Relaxed structures from a DFT study of TaN (P-6m2); WC-type structure, in uniaxial strain normal to (10-10)

They can include metastable forms, forms that only their symmetry keeps from distorting, and reference structures, such as a clean host or a free molecule. Many lattices were held, and may come from another functional.

The crystal (TaN), relaxed in r2SCAN with its uniaxial tensile strain held at 1.2% and no other strain:
{"group": "Amm2", "cell": {"a": 2.885, "b": 2.936, "c": 5.146}, "sites": [["N", "2b", 0.5, 0, 0.3333], ["Ta", "2a", 0, 0, 0.0001]]}

The crystal (TaN), relaxed in r2SCAN with its uniaxial tensile strain held at 3% and no other strain:
{"group": "Amm2", "cell": {"a": 2.885, "b": 2.936, "c": 5.238}, "sites": [["N", "2b", 0.5, 0, 0.3331], ["Ta", "2a", 0, 0, 0.0002]]}

The crystal (TaN), relaxed in r2SCAN with its uniaxial tensile strain held at 6% and no other strain:
{"group": "Amm2", "cell": {"a": 2.885, "b": 2.936, "c": 5.39}, "sites": [["N", "2b", 0.5, 0, 0.3336], ["Ta", "2a", 0, 0, 0.9997]]}

The crystal (TaN), relaxed in r2SCAN with its uniaxial tensile strain held at 9% and no other strain:
{"group": "Amm2", "cell": {"a": 2.885, "b": 2.936, "c": 5.543}, "sites": [["N", "2b", 0.5, 0, 0.3346], ["Ta", "2a", 0, 0, 0.9987]]}

The crystal (TaN), relaxed in r2SCAN with its uniaxial tensile strain held at 12% and no other strain:
{"group": "Amm2", "cell": {"a": 2.885, "b": 2.936, "c": 5.695}, "sites": [["N", "2b", 0.5, 0, 0.3363], ["Ta", "2a", 0, 0, 0.997]]}

The crystal (TaN), relaxed in r2SCAN with its uniaxial tensile strain held at 15% and no other strain:
{"group": "Amm2", "cell": {"a": 2.885, "b": 2.936, "c": 5.848}, "sites": [["N", "2b", 0.5, 0, 0.3388], ["Ta", "2a", 0, 0, 0.9945]]}

The crystal (TaN), relaxed in r2SCAN with its uniaxial tensile strain held at 21% and no other strain:
{"group": "Amm2", "cell": {"a": 2.885, "b": 2.936, "c": 6.153}, "sites": [["N", "2b", 0.5, 0, 0.3475], ["Ta", "2a", 0, 0, 0.9859]]}

The crystal (TaN), relaxed in r2SCAN with its uniaxial tensile strain held at 24% and no other strain:
{"group": "Amm2", "cell": {"a": 2.885, "b": 2.936, "c": 6.305}, "sites": [["N", "2b", 0.5, 0, 0.3544], ["Ta", "2a", 0, 0, 0.979]]}

The crystal (TaN), relaxed in r2SCAN with its uniaxial tensile strain held at 18% and no other strain:
{"group": "Amm2", "cell": {"a": 2.885, "b": 2.936, "c": 6.0}, "sites": [["N", "2b", 0.5, 0, 0.3428], ["Ta", "2a", 0, 0, 0.9906]]}

The crystal (TaN), relaxed in PBEsol with its uniaxial tensile strain held at 1.2% and no other strain:
{"group": "Amm2", "cell": {"a": 2.872, "b": 2.925, "c": 5.127}, "sites": [["N", "2b", 0.5, 0, 0.3332], ["Ta", "2a", 0, 0, 0.0001]]}

The crystal (TaN), relaxed in PBEsol with its uniaxial tensile strain held at 3% and no other strain:
{"group": "Amm2", "cell": {"a": 2.872, "b": 2.925, "c": 5.218}, "sites": [["N", "2b", 0.5, 0, 0.333], ["Ta", "2a", 0, 0, 0.0004]]}

The crystal (TaN), relaxed in PBEsol with its uniaxial tensile strain held at 6% and no other strain:
{"group": "Amm2", "cell": {"a": 2.872, "b": 2.925, "c": 5.37}, "sites": [["N", "2b", 0.5, 0, 0.3332], ["Ta", "2a", 0, 0, 0.0001]]}

The crystal (TaN), relaxed in PBEsol with its uniaxial tensile strain held at 9% and no other strain:
{"group": "Amm2", "cell": {"a": 2.872, "b": 2.925, "c": 5.522}, "sites": [["N", "2b", 0.5, 0, 0.334], ["Ta", "2a", 0, 0, 0.9993]]}

The crystal (TaN), relaxed in PBEsol with its uniaxial tensile strain held at 12% and no other strain:
{"group": "Amm2", "cell": {"a": 2.872, "b": 2.925, "c": 5.674}, "sites": [["N", "2b", 0.5, 0, 0.3355], ["Ta", "2a", 0, 0, 0.9979]]}

The crystal (TaN), relaxed in PBEsol with its uniaxial tensile strain held at 15% and no other strain:
{"group": "Amm2", "cell": {"a": 2.872, "b": 2.925, "c": 5.826}, "sites": [["N", "2b", 0.5, 0, 0.3377], ["Ta", "2a", 0, 0, 0.9956]]}

The crystal (TaN), relaxed in PBEsol with its uniaxial tensile strain held at 21% and no other strain:
{"group": "Amm2", "cell": {"a": 2.872, "b": 2.925, "c": 6.13}, "sites": [["N", "2b", 0.5, 0, 0.3457], ["Ta", "2a", 0, 0, 0.9876]]}

The crystal (TaN), relaxed in PBEsol with its uniaxial tensile strain held at 24% and no other strain:
{"group": "Amm2", "cell": {"a": 2.872, "b": 2.925, "c": 6.282}, "sites": [["N", "2b", 0.5, 0, 0.3542], ["Ta", "2a", 0, 0, 0.9791]]}

The crystal (TaN), relaxed in PBEsol with its uniaxial tensile strain held at 18% and no other strain:
{"group": "Amm2", "cell": {"a": 2.872, "b": 2.925, "c": 5.978}, "sites": [["N", "2b", 0.5, 0, 0.3413], ["Ta", "2a", 0, 0, 0.992]]}

The crystal (TaN), relaxed in RPBE with its uniaxial tensile strain held at 1.2% and no other strain:
{"group": "Amm2", "cell": {"a": 2.913, "b": 2.964, "c": 5.195}, "sites": [["N", "2b", 0.5, 0, 0.3333], ["Ta", "2a", 0, 0, 0]]}

The crystal (TaN), relaxed in RPBE with its uniaxial tensile strain held at 3% and no other strain:
{"group": "Amm2", "cell": {"a": 2.913, "b": 2.964, "c": 5.288}, "sites": [["N", "2b", 0.5, 0, 0.3333], ["Ta", "2a", 0, 0, 0.0001]]}

The crystal (TaN), relaxed in RPBE with its uniaxial tensile strain held at 6% and no other strain:
{"group": "Amm2", "cell": {"a": 2.913, "b": 2.964, "c": 5.442}, "sites": [["N", "2b", 0.5, 0, 0.3337], ["Ta", "2a", 0, 0, 0.9996]]}

The crystal (TaN), relaxed in RPBE with its uniaxial tensile strain held at 9% and no other strain:
{"group": "Amm2", "cell": {"a": 2.913, "b": 2.964, "c": 5.596}, "sites": [["N", "2b", 0.5, 0, 0.3348], ["Ta", "2a", 0, 0, 0.9985]]}

The crystal (TaN), relaxed in RPBE with its uniaxial tensile strain held at 12% and no other strain:
{"group": "Amm2", "cell": {"a": 2.913, "b": 2.964, "c": 5.75}, "sites": [["N", "2b", 0.5, 0, 0.3367], ["Ta", "2a", 0, 0, 0.9966]]}

The crystal (TaN), relaxed in RPBE with its uniaxial tensile strain held at 15% and no other strain:
{"group": "Amm2", "cell": {"a": 2.913, "b": 2.964, "c": 5.904}, "sites": [["N", "2b", 0.5, 0, 0.3394], ["Ta", "2a", 0, 0, 0.9939]]}

The crystal (TaN), relaxed in RPBE with its uniaxial tensile strain held at 21% and no other strain:
{"group": "Amm2", "cell": {"a": 2.913, "b": 2.964, "c": 6.212}, "sites": [["N", "2b", 0.5, 0, 0.3486], ["Ta", "2a", 0, 0, 0.9847]]}

The crystal (TaN), relaxed in RPBE with its uniaxial tensile strain held at 18% and no other strain:
{"group": "Amm2", "cell": {"a": 2.913, "b": 2.964, "c": 6.058}, "sites": [["N", "2b", 0.5, 0, 0.3436], ["Ta", "2a", 0, 0, 0.9897]]}
